Relaxed structures from a DFT study of these cases:
- Ti (P63/mmc)
- pseudomorphic Ti on Ag(111)

They can include metastable forms and reference structures, such as a clean host or a free molecule. Learned potentials proposed many of the starting structures, and made any amorphous part.

Whole layers (Ag8Ti, net moment 1.1 μB), relaxed in r2SCAN+rVV10 with the first 2 atoms held:
9
Lattice="2.8829 0 0 1.4414 2.4966 0 0 0 38.5" pbc="T T F"
Ag 1.441 0.832 2
Ag 2.883 1.664 4.354
Ag 0.003 0.002 6.705
Ag 1.447 0.836 9.062
Ag 2.891 1.669 11.416
Ag 0.011 0.006 13.774
Ag 1.453 0.839 16.136
Ag 2.896 1.672 18.52
Ti 0.013 0.007 20.87

Whole layers (Ag8Ti, net moment 1.1 μB), relaxed in r2SCAN+rVV10 with the first 2 atoms held:
9
Lattice="2.8829 0 0 1.4414 2.4966 0 0 0 38.5" pbc="T T F"
Ag 1.441 0.832 2
Ag 2.883 1.664 4.354
Ag 0 0 6.706
Ag 1.441 0.832 9.063
Ag 2.883 1.664 11.417
Ag 1.441 2.496 13.775
Ag 1.441 0.831 16.137
Ag 2.883 1.663 18.53
Ti 1.441 0.831 20.885

Whole layers (Ag8Ti, net moment 0.9 μB), relaxed in PBEsol with the first 2 atoms held:
9
Lattice="2.8668 0 0 1.4334 2.4827 0 0 0 38.2848" pbc="T T F"
Ag 1.433 0.828 1.989
Ag 2.867 1.655 4.33
Ag 0.001 0 6.666
Ag 1.435 0.828 9.01
Ag 2.868 1.656 11.352
Ag 0.002 0.001 13.694
Ag 1.436 0.829 16.04
Ag 2.87 1.657 18.411
Ti 0.003 0.002 20.735

Whole layers (Ag8Ti, net moment 0.9 μB), relaxed in rev-vdW-DF2 with the first 2 atoms held:
9
Lattice="2.9051 0 0 1.4526 2.5159 0 0 0 38.7976" pbc="T T F"
Ag 1.453 0.839 2.015
Ag 2.905 1.677 4.388
Ag 0.001 0.001 6.756
Ag 1.454 0.84 9.13
Ag 2.908 1.679 11.502
Ag 0.004 0.002 13.877
Ag 1.457 0.841 16.254
Ag 2.911 1.681 18.659
Ti 0.007 0.004 20.998

Whole layers (Ag8Ti, net moment 1 μB), relaxed in RPBE with the first 2 atoms held:
9
Lattice="2.9775 0 0 1.4888 2.5786 0 0 0 39.7643" pbc="T T F"
Ag 1.489 0.86 2.066
Ag 2.978 1.719 4.497
Ag 0.002 0.001 6.922
Ag 1.493 0.862 9.354
Ag 2.984 1.723 11.785
Ag 0.009 0.005 14.22
Ag 1.5 0.866 16.658
Ag 2.991 1.726 19.13
Ti 0.014 0.008 21.499

Whole layers (Ag8Ti2, net moment 0.8 μB), relaxed in r2SCAN+rVV10 with the first 2 atoms held:
10
Lattice="2.8829 0 0 1.4414 2.4966 0 0 0 38.5" pbc="T T F"
Ag 1.441 0.832 2
Ag 2.883 1.664 4.354
Ag 2.882 0 6.706
Ag 1.441 0.832 9.063
Ag 2.882 1.665 11.417
Ag 2.882 0.001 13.776
Ag 1.441 0.833 16.136
Ag 2.884 1.667 18.522
Ti 0.003 0.004 20.892
Ti 1.445 0.836 23.07

Whole layers (Ag8Ti2, net moment 0.8 μB), relaxed in r2SCAN+rVV10 with the first 2 atoms held:
10
Lattice="2.8829 0 0 1.4414 2.4966 0 0 0 38.5" pbc="T T F"
Ag 1.441 0.832 2
Ag 2.883 1.664 4.354
Ag 1.442 2.495 6.705
Ag 1.442 0.829 9.062
Ag 2.884 1.66 11.416
Ag 1.443 2.49 13.774
Ag 1.443 0.825 16.132
Ag 2.885 1.656 18.515
Ti 1.444 2.487 20.892
Ti 2.885 1.655 23.078

Whole layers (Ag8Ti2, net moment 0.3 μB), relaxed in PBEsol with the first 2 atoms held:
10
Lattice="2.8668 0 0 1.4334 2.4827 0 0 0 38.2848" pbc="T T F"
Ag 1.433 0.828 1.989
Ag 2.867 1.655 4.33
Ag 4.298 2.481 6.666
Ag 1.43 0.824 9.009
Ag 2.861 1.65 11.35
Ag 4.293 2.476 13.694
Ag 1.425 0.82 16.038
Ag 2.857 1.647 18.409
Ti 4.29 2.474 20.745
Ti 1.423 0.819 22.878

Whole layers (Ag8Ti2, net moment 0.2 μB), relaxed in rev-vdW-DF2 with the first 2 atoms held:
10
Lattice="2.9051 0 0 1.4526 2.5159 0 0 0 38.7976" pbc="T T F"
Ag 1.453 0.839 2.015
Ag 2.905 1.677 4.388
Ag 0 0 6.756
Ag 1.453 0.839 9.131
Ag 2.906 1.678 11.503
Ag 0.001 0.001 13.88
Ag 1.454 0.84 16.257
Ag 2.906 1.679 18.661
Ti 0.001 0.002 21.008
Ti 1.454 0.84 23.138

Whole layers (Ag8Ti2, net moment 0.8 μB), relaxed in RPBE with the first 2 atoms held:
10
Lattice="2.9775 0 0 1.4888 2.5786 0 0 0 39.7643" pbc="T T F"
Ag 1.489 0.86 2.066
Ag 2.978 1.719 4.497
Ag 0.001 0 6.922
Ag 1.491 0.86 9.354
Ag 2.98 1.72 11.784
Ag 0.003 0.001 14.221
Ag 1.493 0.86 16.66
Ag 2.981 1.719 19.132
Ti 1.492 2.578 21.528
Ti 1.492 0.858 23.684

Whole layers (Ag8Ti3, net moment 1.6 μB), relaxed in r2SCAN+rVV10 with the first 2 atoms held:
11
Lattice="2.8829 0 0 1.4414 2.4966 0 0 0 38.5" pbc="T T F"
Ag 1.441 0.832 2
Ag 2.883 1.664 4.354
Ag 4.323 2.496 6.705
Ag 1.44 0.83 9.061
Ag 2.88 1.661 11.415
Ag 4.32 2.493 13.772
Ag 1.437 0.827 16.13
Ag 2.877 1.659 18.514
Ti 4.319 2.491 20.876
Ti 1.436 0.826 23.191
Ti 2.877 1.659 25.46

Whole layers (Ag8Ti3, net moment 1.4 μB), relaxed in r2SCAN+rVV10 with the first 2 atoms held:
11
Lattice="2.8829 0 0 1.4414 2.4966 0 0 0 38.5" pbc="T T F"
Ag 1.441 0.832 2
Ag 2.883 1.664 4.354
Ag 1.442 2.496 6.705
Ag 1.442 0.83 9.062
Ag 2.884 1.661 11.416
Ag 1.442 2.492 13.773
Ag 1.441 0.827 16.131
Ag 2.882 1.658 18.515
Ti 1.439 2.489 20.874
Ti 1.439 0.824 23.181
Ti 1.439 2.488 25.447

Whole layers (Ag8Ti3), relaxed in PBEsol with the first 2 atoms held:
11
Lattice="2.8668 0 0 1.4334 2.4827 0 0 0 38.2848" pbc="T T F"
Ag 1.433 0.828 1.989
Ag 2.867 1.655 4.33
Ag 1.433 2.482 6.666
Ag 1.434 0.826 9.01
Ag 2.867 1.653 11.351
Ag 1.434 2.481 13.694
Ag 1.434 0.825 16.038
Ag 2.868 1.652 18.412
Ti 1.434 2.48 20.758
Ti 1.434 0.825 23.063
Ti 1.435 2.48 25.243

Whole layers (Ag8Ti3), relaxed in rev-vdW-DF2 with the first 2 atoms held:
11
Lattice="2.9051 0 0 1.4526 2.5159 0 0 0 38.7976" pbc="T T F"
Ag 1.453 0.839 2.015
Ag 2.905 1.677 4.388
Ag 1.453 2.515 6.755
Ag 1.453 0.836 9.129
Ag 2.906 1.674 11.5
Ag 1.454 2.511 13.875
Ag 1.454 0.833 16.251
Ag 2.907 1.671 18.657
Ti 1.455 2.509 21.015
Ti 1.455 0.831 23.311
Ti 1.455 2.508 25.491

Whole layers (Ag8Ti3, net moment 0.9 μB), relaxed in RPBE with the first 2 atoms held:
11
Lattice="2.9775 0 0 1.4888 2.5786 0 0 0 39.7643" pbc="T T F"
Ag 1.489 0.86 2.066
Ag 2.978 1.719 4.497
Ag 0.001 0.001 6.922
Ag 1.49 0.862 9.353
Ag 2.979 1.722 11.784
Ag 0.002 0.004 14.22
Ag 1.491 0.864 16.659
Ag 2.981 1.724 19.132
Ti 0.003 0.005 21.526
Ti 1.492 0.865 23.822
Ti 0.003 0.005 26.06

Whole layers (Ag8Ti), relaxed in r2SCAN+rVV10 with the first 2 atoms held:
9
Lattice="2.8829 0 0 1.4414 2.4966 0 0 0 38.5" pbc="T T F"
Ag 1.441 0.832 2
Ag 2.883 1.664 4.354
Ag 0.001 0 6.705
Ag 1.443 0.833 9.063
Ag 2.885 1.665 11.416
Ag 0.002 0.001 13.777
Ag 1.445 0.834 16.158
Ti 2.887 1.667 18.512
Ag 0.004 0.002 20.824

Whole layers (Ag8Ti), relaxed in r2SCAN+rVV10 with the first 2 atoms held:
9
Lattice="2.8829 0 0 1.4414 2.4966 0 0 0 38.5" pbc="T T F"
Ag 1.441 0.832 2
Ag 2.883 1.664 4.354
Ag 2.883 0 6.706
Ag 1.441 0.833 9.065
Ag 2.883 1.665 11.419
Ag 2.882 0.001 13.779
Ag 1.441 0.833 16.16
Ti 2.882 1.666 18.509
Ag 1.441 0.833 20.815

Whole layers (Ag8Ti), relaxed in PBEsol with the first 2 atoms held:
9
Lattice="2.8668 0 0 1.4334 2.4827 0 0 0 38.2848" pbc="T T F"
Ag 1.433 0.828 1.989
Ag 2.867 1.655 4.33
Ag 2.866 0.001 6.667
Ag 1.433 0.829 9.013
Ag 2.866 1.657 11.354
Ag 2.866 0.002 13.701
Ag 1.432 0.831 16.07
Ti 2.865 1.659 18.399
Ag 1.432 0.831 20.683

Whole layers (Ag8Ti), relaxed in rev-vdW-DF2 with the first 2 atoms held:
9
Lattice="2.9051 0 0 1.4526 2.5159 0 0 0 38.7976" pbc="T T F"
Ag 1.453 0.839 2.015
Ag 2.905 1.677 4.388
Ag 2.905 0.001 6.758
Ag 1.452 0.84 9.136
Ag 2.905 1.679 11.509
Ag 2.904 0.002 13.89
Ag 1.452 0.842 16.293
Ti 2.904 1.681 18.636
Ag 1.452 0.842 20.939

Whole layers (Ag8Ti), relaxed in RPBE with the first 2 atoms held:
9
Lattice="2.9775 0 0 1.4888 2.5786 0 0 0 39.7643" pbc="T T F"
Ag 1.489 0.86 2.066
Ag 2.978 1.719 4.497
Ag 2.977 0.001 6.923
Ag 1.488 0.861 9.357
Ag 2.976 1.721 11.788
Ag 2.976 0.002 14.23
Ag 1.487 0.863 16.7
Ti 2.975 1.723 19.079
Ag 1.487 0.863 21.413
